Relaxed structures: Ta2NbO6

One point defect at a time was put into Ta2NbO6: Nb vacancy; Ta vacancy. The perfect cell has 36 atoms. Its lattice was held, and the atoms relaxed.

Ta2NbO6 (P42/mnm), relaxed in r2SCAN+SOC:
{"group": "P4_2/mnm", "cell": {"a": 4.943, "c": 8.695}, "sites": [["Nb", "2a", 0, 0, 0], ["O", "4g", 0.1957, 0.1957, 0.5], ["O", "8j", 0.2166, 0.2166, 0.1698], ["Ta", "4e", 0, 0, 0.3204]]}

A neutral Nb vacancy in Ta2NbO6 (P42/mnm), 36-atom cell, relaxed in r2SCAN:
{"group": "Immm", "cell": {"a": 6.994, "b": 6.994, "c": 17.387}, "sites": [["Nb", "2c", 0, 0, 0.5], ["Nb", "4j", 0, 0.5, 0.2453], ["O", "4e", 0.1799, 0.5, 0.5], ["O", "4f", 0.2033, 0.5, 0], ["O", "8l", 0, 0.1982, 0.2495], ["O", "8l", 0, 0.214, 0.4129], ["O", "8l", 0, 0.2176, 0.0913], ["O", "8m", 0.2118, 0.5, 0.3329], ["O", "8m", 0.2185, 0.5, 0.1651], ["Ta", "4i", 0, 0, 0.1535], ["Ta", "4i", 0, 0, 0.3371], ["Ta", "4j", 0, 0.5, 0.0881], ["Ta", "4j", 0, 0.5, 0.4161]]}

A neutral Nb vacancy in Ta2NbO6 (P42/mnm), 36-atom cell, relaxed in PBEsol:
{"group": "Immm", "cell": {"a": 6.98, "b": 6.98, "c": 17.298}, "sites": [["Nb", "2c", 0, 0, 0.5], ["Nb", "4j", 0, 0.5, 0.2465], ["O", "4e", 0.1812, 0.5, 0.5], ["O", "4f", 0.2051, 0.5, 0], ["O", "8l", 0, 0.2, 0.2497], ["O", "8l", 0, 0.2135, 0.4135], ["O", "8l", 0, 0.218, 0.0908], ["O", "8m", 0.213, 0.5, 0.3317], ["O", "8m", 0.2172, 0.5, 0.1657], ["Ta", "4i", 0, 0, 0.1535], ["Ta", "4i", 0, 0, 0.3369], ["Ta", "4j", 0, 0.5, 0.0874], ["Ta", "4j", 0, 0.5, 0.4159]]}

A neutral Nb vacancy in Ta2NbO6 (P42/mnm), 36-atom cell, relaxed in r2SCAN+SOC:
{"group": "Immm", "cell": {"a": 6.991, "b": 6.991, "c": 17.39}, "sites": [["Nb", "2c", 0, 0, 0.5], ["Nb", "4j", 0, 0.5, 0.2453], ["O", "4e", 0.18, 0.5, 0.5], ["O", "4f", 0.2033, 0.5, 0], ["O", "8l", 0, 0.1979, 0.2495], ["O", "8l", 0, 0.2139, 0.4129], ["O", "8l", 0, 0.2177, 0.0914], ["O", "8m", 0.2118, 0.5, 0.333], ["O", "8m", 0.2186, 0.5, 0.1652], ["Ta", "4i", 0, 0, 0.1534], ["Ta", "4i", 0, 0, 0.337], ["Ta", "4j", 0, 0.5, 0.0882], ["Ta", "4j", 0, 0.5, 0.4162]]}

A neutral Ta vacancy in Ta2NbO6 (P42/mnm), 36-atom cell, relaxed in r2SCAN:
35
Lattice="4.9454 4.9454 0 4.9454 -4.9454 0 -4.9454 0 -8.6933" pbc="T T T"
O -1.461 -1.461 -8.668
Nb 0 0 -8.684
O 1.461 1.461 -8.668
Nb 4.945 0 -8.426
O 3.874 1.071 -7.362
O 1.071 3.874 -7.362
O 1.077 -1.077 -7.322
O -1.077 1.077 -7.322
Ta 2.473 2.473 -7.153
Ta 2.473 -2.473 -7.082
Ta 0 0 -5.989
O 1.549 -3.396 -5.759
O 3.396 -1.549 -5.759
O -1.387 -1.387 -5.816
O 1.387 1.387 -5.816
Nb 2.473 2.473 -4.408
O 0.998 -0.998 -4.317
O -0.998 0.998 -4.317
Nb 2.473 -2.473 -4.208
O 6.028 -1.083 -4.248
O 3.862 1.083 -4.248
Ta 4.945 0 -3.168
Ta 0 0 -2.917
O 3.563 -1.382 -2.788
O 1.408 1.408 -2.832
O 6.327 1.382 -2.788
O 3.538 3.538 -2.832
O 3.952 -3.952 -1.463
Ta 2.473 -2.473 -1.491
O 0.994 -0.994 -1.463
O 5.974 -1.029 -1.508
O 3.916 1.029 -1.508
Ta 2.473 2.473 -1.523
O 1.475 1.475 -0.029
O 3.471 3.471 -0.029

A neutral Ta vacancy in Ta2NbO6 (P42/mnm), 36-atom cell, relaxed in PBEsol:
35
Lattice="4.9355 4.9355 0 4.9355 -4.9355 0 -4.9355 0 -8.6488" pbc="T T T"
O -1.438 -1.438 -8.627
Nb 0 0 -8.617
O 1.438 1.438 -8.627
Nb 4.935 0 -8.413
O 1.063 -1.063 -7.274
O -1.063 1.063 -7.274
O 3.864 1.072 -7.342
O 1.072 3.864 -7.342
Ta 2.468 2.468 -7.16
Ta 2.468 -2.468 -7.078
Ta 0 0 -5.872
O -1.405 -1.405 -5.801
O 1.405 1.405 -5.801
O 1.553 -3.382 -5.725
O 3.382 -1.553 -5.725
O 1.02 -1.02 -4.322
O -1.02 1.02 -4.322
Nb 2.468 2.468 -4.336
Nb 2.468 -2.468 -4.205
O 6.018 -1.082 -4.209
O 3.853 1.082 -4.209
Ta 4.935 0 -3.121
Ta 0 0 -2.934
O 3.544 -1.392 -2.773
O 1.397 1.397 -2.834
O 6.327 1.392 -2.773
O 3.538 3.538 -2.834
O 3.94 -3.94 -1.456
O 0.996 -0.996 -1.456
O 5.955 -1.02 -1.477
O 3.916 1.02 -1.477
Ta 2.468 2.468 -1.526
Ta 2.468 -2.468 -1.447
O 1.459 1.459 -0.033
O 3.476 3.476 -0.033

A neutral Ta vacancy in Ta2NbO6 (P42/mnm), 36-atom cell, relaxed in r2SCAN+SOC:
35
Lattice="4.9433 4.9433 0 4.9433 -4.9433 0 -4.9433 0 -8.695" pbc="T T T"
O -1.461 -1.461 -8.67
Nb 0 0 -8.687
O 1.461 1.461 -8.67
Nb 4.943 0 -8.427
O 3.872 1.071 -7.363
O 1.071 3.872 -7.363
O 1.077 -1.077 -7.325
O -1.077 1.077 -7.325
Ta 2.472 2.472 -7.154
Ta 2.472 -2.472 -7.081
Ta 0 0 -5.992
O 1.548 -3.395 -5.76
O 3.395 -1.548 -5.76
O -1.386 -1.386 -5.819
O 1.386 1.386 -5.819
Nb 2.472 2.472 -4.409
O 0.996 -0.996 -4.316
O -0.996 0.996 -4.316
Nb 2.472 -2.472 -4.207
O 6.026 -1.083 -4.249
O 3.86 1.083 -4.249
Ta 4.943 0 -3.169
Ta 0 0 -2.915
O 3.563 -1.38 -2.788
O 1.407 1.407 -2.831
O 6.323 1.38 -2.788
O 3.536 3.536 -2.831
O 3.951 -3.951 -1.463
Ta 2.472 -2.472 -1.495
O 0.992 -0.992 -1.463
O 5.972 -1.029 -1.509
O 3.914 1.029 -1.509
Ta 2.472 2.472 -1.522
O 1.475 1.475 -0.028
O 3.468 3.468 -0.028
